Relaxed point defects in SrMgS2 (R-3m)

Each is one defect in a periodic cell, named by the atoms that it adds and removes. Nearby atoms may have rearranged, and its site needn't be the most stable one. Unless it was free, the lattice is the bulk crystal's, which may come from another functional.

Mg in place of one S atom (Mg13S23Sr12, charge -3, atomic moments summing to 0.3 μB), relaxed in r2SCAN+rVV10:
48
Lattice="-7.9259 2.288 -6.4868 -1.9815 -8.008 -6.4868 -9.9074 1.144 6.4868" pbc="T T T"
Mg -9.856 -3.045 -9.516
Mg -9.934 -5.733 -8.931
S -12.025 -2.153 -8.353
S -5.689 -5.668 -8.35
S -7.755 -2.091 -8.349
Sr -11.863 -4.612 -6.704
Sr -7.957 -4.595 -6.705
Sr -9.912 -1.219 -6.489
Sr -3.931 -4.554 -6.424
Sr -15.85 -4.544 -6.432
Sr -13.91 -1.167 -6.448
Sr -5.909 -1.126 -6.426
Sr -7.949 2.276 -6.342
S -7.977 -6.85 -4.674
S -13.797 -3.458 -4.654
S -9.92 -3.484 -4.674
S -5.986 -3.456 -4.695
S -11.939 -0.028 -4.669
S -4.048 -6.851 -4.632
S -17.749 -3.385 -4.623
S -7.95 -0.076 -4.627
Mg -9.899 -5.714 -3.285
Mg -6.023 -5.706 -3.301
Mg -11.889 -2.412 -3.254
Mg -7.951 -2.363 -3.299
Mg -13.98 1.205 -3.254
Mg -13.743 -5.728 -3.208
Mg -3.99 -2.304 -3.217
Mg -15.78 -2.247 -3.243
Mg -10.276 0.937 -3.07
Mg -5.587 0.997 -3.035
S -7.943 -4.585 -1.855
S -10.012 -1.384 -1.871
S -5.895 -1.329 -1.867
S -12.153 2.317 -1.869
S -11.857 -4.632 -1.783
S -13.844 -1.128 -1.837
S -1.975 -1.14 -1.786
S -15.887 2.347 -1.783
Sr -7.943 0.041 -0.22
Sr -11.793 0.054 -0.051
Sr -4.032 0.035 -0.007
Sr -9.88 -3.443 0.058
S -7.913 -2.213 1.833
S -11.862 -2.201 1.865
S -13.781 1.124 1.863
S -9.888 1.155 1.86
Mg -9.851 -1.028 3.279
